Relaxed structures: SrCuO2

In SrCuO2, one Sr atom in 8 was replaced by Ca, Sc or Ba. All runs used one cell of 32 atoms, in which the atoms and the lattice relaxed.

Ca substituting for Sr in SrCuO2 (P4/mmm), 1 in 8, relaxed in r2SCAN+SOC:
{"group": "I4/mmm", "cell": {"a": 7.796, "c": 13.655}, "sites": [["Ca", "2b", 0, 0, 0.5], ["Cu", "16m", 0.2493, 0.2493, 0.3772], ["O", "16n", 0, 0.2458, 0.3793], ["O", "16n", 0, 0.2509, 0.1257], ["Sr", "2a", 0, 0, 0], ["Sr", "4c", 0, 0.5, 0], ["Sr", "4d", 0, 0.5, 0.25], ["Sr", "4e", 0, 0, 0.2517]]}

Ba substituting for Sr in SrCuO2 (P4/mmm), 1 in 8, relaxed in r2SCAN:
{"group": "I4/mmm", "cell": {"a": 7.831, "c": 13.994}, "sites": [["Ba", "2b", 0, 0, 0.5], ["Cu", "16m", 0.2492, 0.2492, 0.1278], ["O", "16n", 0, 0.2491, 0.1239], ["O", "16n", 0, 0.2544, 0.3697], ["Sr", "2a", 0, 0, 0], ["Sr", "4c", 0, 0.5, 0], ["Sr", "4d", 0, 0.5, 0.25], ["Sr", "4e", 0, 0, 0.248]]}

Ba substituting for Sr in SrCuO2 (P4/mmm), 1 in 8, relaxed in PBEsol:
{"group": "I4/mmm", "cell": {"a": 7.786, "c": 13.896}, "sites": [["Ba", "2b", 0, 0, 0.5], ["Cu", "16m", 0.2493, 0.2493, 0.1278], ["O", "16n", 0, 0.249, 0.1239], ["O", "16n", 0, 0.2546, 0.3699], ["Sr", "2a", 0, 0, 0], ["Sr", "4c", 0, 0.5, 0], ["Sr", "4d", 0, 0.5, 0.25], ["Sr", "4e", 0, 0, 0.248]]}

Ba substituting for Sr in SrCuO2 (P4/mmm), 1 in 8, relaxed in r2SCAN+SOC:
{"group": "I4/mmm", "cell": {"a": 7.831, "c": 13.993}, "sites": [["Ba", "2a", 0, 0, 0], ["Cu", "16m", 0.2492, 0.2492, 0.3723], ["O", "16n", 0, 0.2491, 0.3761], ["O", "16n", 0, 0.2544, 0.1304], ["Sr", "2b", 0, 0, 0.5], ["Sr", "4c", 0, 0.5, 0], ["Sr", "4d", 0, 0.5, 0.25], ["Sr", "4e", 0, 0, 0.252]]}

Ba substituting for Sr in SrCuO2 (P4/mmm), 1 in 8, relaxed in HSE06:
{"group": "I4/mmm", "cell": {"a": 7.853, "c": 13.951}, "sites": [["Ba", "2b", 0, 0, 0.5], ["Cu", "16m", 0.2491, 0.2491, 0.1276], ["O", "16n", 0, 0.2491, 0.1239], ["O", "16n", 0, 0.2542, 0.3699], ["Sr", "2a", 0, 0, 0], ["Sr", "4c", 0, 0.5, 0], ["Sr", "4d", 0, 0.5, 0.25], ["Sr", "4e", 0, 0, 0.248]]}
